Relaxed structures: R3m GeTe(11-20) on I-42m Cu2CdGeTe4(110)

2 cells of GeTe(11-20) on 1 of Cu2CdGeTe4(110), with [1-100] along [1-11]; the film is strained by +2.5% and −2.3% in the plane and −0.7% along its normal. The learned potential PET-MAD placed the film on the substrate, for up to three pairs of terminations. DFT then relaxed up to 6 Å on each side of the interface, with the rest of the substrate held and the rest of the film rigid, and the same atoms of each slab alone.

The interface (6 Cd, 12 Cu, 28 Ge and 46 Te atoms), relaxed in r2SCAN+rVV10:
92
Lattice="7.3862 0 0 -2.2611 7.0316 0 0 0 64" pbc="T T F"
Te 6.554 1.074 7.577
Cu 4.335 0.611 8.379
Te 5.493 4.441 9.534
Ge 5.101 7.031 9.738
Te 2.536 0.737 10.001
Cd 3.1 3.441 10.415
Te 6.14 0.991 11.874
Cu 6.117 3.588 11.879
Cu 1.556 7.014 12.094
Te 1.21 4.488 12.163
Cd 0 0 14.194
Te 2.683 0.89 14.194
Ge 2.563 3.516 14.194
Te 5.099 4.205 14.194
Te 1.234 4.484 16.245
Cu 3.693 0 16.369
Cu -1.131 3.516 16.369
Te 6.058 0.968 16.494
Ge 0 0 18.545
Te 2.537 0.689 18.545
Cd 2.563 3.516 18.545
Te 5.245 4.406 18.545
Te 6.058 0.968 20.596
Cu 3.693 0 20.72
Cu -1.131 3.516 20.72
Te 1.234 4.484 20.844
Cd 0 0 22.895
Te 2.683 0.89 22.895
Ge 2.563 3.516 22.895
Te 5.099 4.205 22.895
Te 1.234 4.484 24.947
Cu 3.693 0 25.071
Cu -1.131 3.516 25.071
Te 6.058 0.968 25.195
Ge 0 0 27.246
Te 2.537 0.689 27.246
Cd 2.563 3.516 27.246
Te 5.245 4.406 27.246
Te 6.037 0.985 29.28
Cu -1.094 3.55 29.429
Cu 3.563 0.091 29.525
Te 1.273 4.538 29.495
Cd -1.856 6.821 31.084
Ge 2.533 3.509 31.55
Te 5.138 4.122 31.652
Te 2.824 0.875 31.844
Te 1.216 5.013 33.274
Cu -1.047 4.049 33.96
Te 2.085 1.318 35.613
Ge 2.267 6.281 35.564
Te 4.59 4.876 35.654
Ge -0.143 2.783 35.804
Ge 3.322 2.849 37.541
Te 0.894 4.81 37.497
Ge -1.491 6.468 37.484
Te 5.78 1.375 37.645
Te 4.594 4.855 39.748
Te 2.033 1.326 39.759
Ge -0.361 2.767 39.777
Ge 2.245 6.297 39.842
Te 5.707 1.321 41.78
Ge 3.249 2.802 41.781
Te 0.883 4.837 41.78
Ge -1.575 6.318 41.781
Te 2.014 1.321 43.853
Ge -0.444 2.802 43.854
Te 4.576 4.837 43.853
Ge 2.119 6.318 43.854
Te 5.707 1.321 45.926
Ge 3.249 2.802 45.927
Te 0.883 4.837 45.926
Ge -1.575 6.318 45.927
Te 2.014 1.321 47.999
Ge -0.444 2.802 48
Te 4.576 4.837 47.999
Ge 2.119 6.318 48
Te 5.707 1.321 50.072
Ge 3.249 2.802 50.073
Te 0.883 4.837 50.072
Ge -1.575 6.318 50.073
Ge -0.313 2.782 52.034
Ge 2.249 6.298 52.034
Te 2.006 1.342 52.12
Te 4.569 4.858 52.12
Te 5.725 1.383 54.289
Te 0.901 4.899 54.289
Ge 3.349 2.962 54.501
Ge -1.474 6.478 54.501
Ge -0.193 2.952 56.084
Ge 2.369 6.468 56.084
Te 1.991 1.373 56.361
Te 4.554 4.889 56.361

The strained slab of R3m GeTe(11-20) alone (22 Ge and 22 Te atoms), relaxed in r2SCAN+rVV10:
44
Lattice="7.3862 0 0 -2.2611 7.0316 0 0 0 34.56" pbc="T T F"
Te 2.031 1.383 6.915
Te 4.593 4.899 6.916
Ge -0.138 2.98 7.174
Ge 2.424 6.496 7.174
Ge 3.352 3.004 8.741
Ge -1.471 6.52 8.74
Te 5.773 1.413 8.948
Te 0.95 4.929 8.948
Te 2.038 1.353 11.094
Te 4.6 4.869 11.094
Ge -0.277 2.798 11.208
Ge 2.285 6.314 11.208
Te 5.724 1.338 13.133
Ge 3.267 2.819 13.134
Te 0.901 4.854 13.133
Ge -1.557 6.335 13.134
Te 2.031 1.338 15.206
Ge -0.426 2.819 15.207
Te 4.594 4.854 15.206
Ge 2.136 6.335 15.207
Te 5.724 1.338 17.279
Ge 3.267 2.819 17.28
Te 0.901 4.854 17.279
Ge -1.557 6.335 17.28
Te 2.031 1.338 19.352
Ge -0.426 2.819 19.353
Te 4.594 4.854 19.352
Ge 2.136 6.335 19.353
Te 5.724 1.338 21.425
Ge 3.267 2.819 21.426
Te 0.901 4.854 21.425
Ge -1.557 6.335 21.426
Ge -0.296 2.799 23.387
Ge 2.267 6.315 23.387
Te 2.024 1.359 23.473
Te 4.587 4.875 23.473
Te 5.743 1.4 25.642
Te 0.919 4.916 25.642
Ge 3.367 2.979 25.854
Ge -1.456 6.495 25.854
Ge -0.176 2.969 27.437
Ge 2.387 6.485 27.437
Te 2.009 1.39 27.715
Te 4.572 4.906 27.715
